Relaxed structures: Pbcn Mo2C(010) on Pm-3m HoRh(110)

2 cells of Mo2C(010) on 3 of HoRh(110), with [100] along [1-10]; the film is strained by +1.1% and −2.8% in the plane and +0.9% along its normal. The learned potential PET-MAD placed the film on the substrate, for up to three pairs of terminations. DFT then relaxed up to 6 Å on each side of the interface, with the rest of the substrate held and the rest of the film rigid, and the same atoms of each slab alone.

The interface (16 C, 15 Ho, 32 Mo and 15 Rh atoms), relaxed in r2SCAN+rVV10:
78
Lattice="0 4.7719 0 -10.1227 0 0 0 0 35.84" pbc="T T F"
Ho -10.121 4.771 6.531
Ho -6.747 4.771 6.531
Ho -3.373 4.771 6.531
Rh -8.433 2.378 6.798
Rh -5.059 2.378 6.798
Rh -1.685 2.378 6.798
Rh -8.435 4.769 8.936
Rh -5.061 4.769 8.936
Rh -1.687 4.769 8.936
Ho -10.12 2.384 9.022
Ho -6.746 2.384 9.022
Ho -3.372 2.384 9.022
Ho -6.748 0 11.436
Ho -3.374 0 11.436
Ho 0 0 11.436
Rh -8.436 2.386 11.436
Rh -5.061 2.386 11.436
Rh -1.687 2.386 11.436
Rh -8.45 4.751 13.727
Rh -5 0.031 13.781
Rh -1.696 0.008 13.841
Ho -6.686 2.393 13.771
Ho -0.015 2.355 13.781
Ho -3.357 2.453 13.986
Ho -6.774 0.038 15.991
Rh -8.336 2.349 16.021
Ho -10.045 4.671 16.175
Rh -1.594 2.374 16.32
Ho -3.399 0.241 16.47
Rh -5.535 2.612 17.176
C -4.521 3.981 18.378
Mo -8.009 2.886 18.539
C -9.584 4.133 18.517
Mo -2.907 2.736 18.627
Mo -6.017 0.548 18.722
Mo -1.042 0.612 18.776
Mo -3.657 0.515 19.982
Mo -8.679 0.575 19.994
Mo -5.37 2.819 19.991
Mo -0.287 2.858 20.02
C -7.055 4.044 19.982
C -1.996 4.027 19.974
C -4.51 1.67 21.536
Mo -6.196 0.434 21.574
Mo -1.125 0.437 21.604
C -9.571 1.688 21.553
Mo -7.887 2.928 21.598
Mo -2.834 2.906 21.569
C -7.042 1.677 23.042
C -1.984 1.682 23.044
Mo -8.725 0.455 23.05
Mo -3.662 0.455 23.052
Mo -5.351 2.885 23.062
Mo -0.289 2.898 23.056
Mo -6.194 0.51 24.593
Mo -1.133 0.51 24.593
Mo -7.886 2.849 24.586
Mo -2.825 2.849 24.586
C -9.572 4.064 24.596
C -4.51 4.064 24.596
Mo -8.73 0.515 26.08
Mo -3.668 0.515 26.08
Mo -5.348 2.842 26.079
Mo -0.287 2.842 26.079
C -7.041 4.06 26.073
C -1.979 4.06 26.073
Mo -6.178 0.407 27.658
Mo -1.117 0.407 27.658
C -9.566 1.678 27.679
C -4.505 1.678 27.679
Mo -7.893 2.947 27.66
Mo -2.832 2.947 27.66
Mo -8.549 0.407 28.891
Mo -3.488 0.407 28.891
Mo -5.519 2.948 28.894
Mo -0.458 2.948 28.894
C -7.036 1.679 29.246
C -1.975 1.679 29.246

The strained slab of Pbcn Mo2C(010) alone (16 C and 32 Mo atoms), relaxed in r2SCAN+rVV10:
48
Lattice="0 4.7719 0 -10.1227 0 0 0 0 24" pbc="T T F"
C -9.542 4.068 6.615
C -4.481 4.068 6.615
Mo -5.999 0.576 6.942
Mo -0.938 0.576 6.942
Mo -8.024 2.788 6.942
Mo -2.963 2.788 6.942
C -7.012 4.068 8.149
C -1.95 4.068 8.149
Mo -8.679 0.571 8.153
Mo -3.618 0.571 8.154
Mo -5.345 2.793 8.153
Mo -0.283 2.793 8.153
C -9.543 1.682 9.727
C -4.481 1.682 9.727
Mo -6.176 0.43 9.767
Mo -1.115 0.43 9.767
Mo -7.848 2.935 9.767
Mo -2.786 2.935 9.767
Mo -8.705 0.467 11.244
Mo -3.643 0.467 11.244
C -7.011 1.682 11.224
C -1.95 1.682 11.224
Mo -5.318 2.898 11.243
Mo -0.257 2.898 11.243
Mo -6.165 0.515 12.777
Mo -1.104 0.515 12.777
Mo -7.858 2.854 12.771
Mo -2.797 2.854 12.771
C -9.543 4.069 12.781
C -4.482 4.069 12.781
Mo -8.701 0.519 14.265
Mo -3.64 0.519 14.265
Mo -5.319 2.846 14.263
Mo -0.258 2.846 14.263
C -7.012 4.065 14.257
C -1.951 4.065 14.257
Mo -6.15 0.412 15.842
Mo -1.088 0.412 15.842
Mo -7.865 2.951 15.845
Mo -2.803 2.951 15.845
C -9.538 1.683 15.863
C -4.476 1.683 15.863
Mo -8.521 0.411 17.075
Mo -3.459 0.411 17.075
Mo -5.491 2.952 17.078
Mo -0.429 2.952 17.078
C -7.008 1.683 17.43
C -1.946 1.683 17.43

The interface (16 C, 15 Ho, 32 Mo and 15 Rh atoms), relaxed in r2SCAN+rVV10:
78
Lattice="0 4.7719 0 -10.1227 0 0 0 0 35.84" pbc="T T F"
Ho -10.121 4.771 6.554
Ho -6.747 4.771 6.554
Ho -3.373 4.771 6.554
Rh -8.433 2.378 6.821
Rh -5.059 2.378 6.821
Rh -1.685 2.378 6.821
Ho -10.12 2.384 9.044
Ho -6.746 2.384 9.044
Ho -3.372 2.384 9.044
Rh -8.435 4.769 8.959
Rh -5.061 4.769 8.959
Rh -1.687 4.769 8.959
Ho -6.748 0 11.459
Ho -3.374 0 11.459
Ho 0 0 11.459
Rh -8.436 2.386 11.459
Rh -5.061 2.386 11.459
Rh -1.687 2.386 11.459
Rh -8.508 0.015 13.767
Ho -6.804 2.362 13.755
Ho -3.328 2.389 13.825
Rh -5.02 4.755 13.751
Rh -1.67 0.018 13.925
Ho -0.007 2.434 14.027
Ho -6.761 4.717 15.934
Rh -5.169 2.333 15.994
Ho -3.511 0.014 16.283
Rh -1.716 2.416 16.346
Ho -9.982 0.148 16.524
Rh -7.883 2.375 17.215
C -8.826 3.722 18.417
Mo -5.406 2.733 18.511
C -3.697 3.736 18.525
Mo -0.372 2.592 18.604
Mo -7.141 0.073 18.725
Mo -1.97 4.771 18.732
C -6.21 1.439 19.998
Mo -7.959 2.556 20.045
Mo -9.63 0.164 20.075
Mo -4.563 0.19 20.072
C -1.198 1.401 20.077
Mo -2.9 2.566 20.122
Mo -7.111 0.142 21.523
Mo -5.413 2.603 21.546
Mo -2.061 0.127 21.559
C -8.782 1.367 21.587
C -3.737 1.365 21.617
Mo -0.328 2.599 21.568
Mo -9.642 0.198 23.111
Mo -4.592 0.201 23.114
Mo -7.941 2.551 23.111
Mo -2.886 2.552 23.114
C -6.27 3.763 23.105
C -1.198 3.756 23.121
Mo -7.111 0.21 24.605
Mo -2.05 0.21 24.605
Mo -5.408 2.545 24.606
Mo -0.347 2.545 24.606
C -8.791 3.763 24.614
C -3.73 3.763 24.614
C -6.263 1.38 26.135
C -1.201 1.38 26.135
Mo -9.65 0.169 26.157
Mo -4.589 0.169 26.157
Mo -7.939 2.587 26.16
Mo -2.877 2.587 26.16
Mo -7.113 0.148 27.618
Mo -2.052 0.148 27.618
Mo -5.41 2.607 27.623
Mo -0.348 2.607 27.623
C -8.795 1.373 27.691
C -3.734 1.373 27.691
Mo -7.946 2.757 29.012
Mo -2.885 2.757 29.012
Mo -9.639 4.758 29.013
Mo -4.577 4.758 29.013
C -6.267 3.768 29.228
C -1.206 3.768 29.228

The strained slab of Pbcn Mo2C(010) alone (16 C and 32 Mo atoms), relaxed in r2SCAN+rVV10:
48
Lattice="0 4.7719 0 -10.1227 0 0 0 0 24" pbc="T T F"
C -8.787 3.773 6.6
C -3.726 3.773 6.6
Mo -5.428 2.815 6.788
Mo -0.366 2.815 6.788
Mo -7.081 4.722 6.786
Mo -2.02 4.722 6.786
C -6.255 1.383 8.094
C -1.194 1.383 8.094
Mo -9.646 0.144 8.277
Mo -4.584 0.144 8.277
Mo -7.924 2.625 8.275
Mo -2.863 2.625 8.275
Mo -7.112 0.155 9.67
Mo -2.051 0.155 9.67
C -8.786 1.385 9.733
C -3.724 1.385 9.733
Mo -5.397 2.616 9.671
Mo -0.336 2.616 9.671
Mo -9.638 0.212 11.247
Mo -4.577 0.212 11.247
Mo -7.934 2.56 11.246
Mo -2.873 2.56 11.246
C -6.255 3.771 11.242
C -1.194 3.771 11.242
Mo -7.106 0.218 12.743
Mo -2.044 0.218 12.743
Mo -5.403 2.553 12.744
Mo -0.341 2.553 12.744
C -8.786 3.772 12.753
C -3.724 3.772 12.753
Mo -9.644 0.177 14.295
Mo -4.583 0.177 14.295
C -6.257 1.388 14.273
C -1.196 1.388 14.273
Mo -7.933 2.595 14.299
Mo -2.872 2.595 14.299
Mo -7.107 0.157 15.756
Mo -2.046 0.157 15.756
C -8.79 1.381 15.829
C -3.728 1.381 15.829
Mo -5.404 2.615 15.761
Mo -0.343 2.615 15.761
Mo -7.941 2.765 17.15
Mo -2.879 2.765 17.15
Mo -9.633 4.767 17.151
Mo -4.572 4.767 17.151
C -6.262 3.776 17.366
C -1.2 3.776 17.366
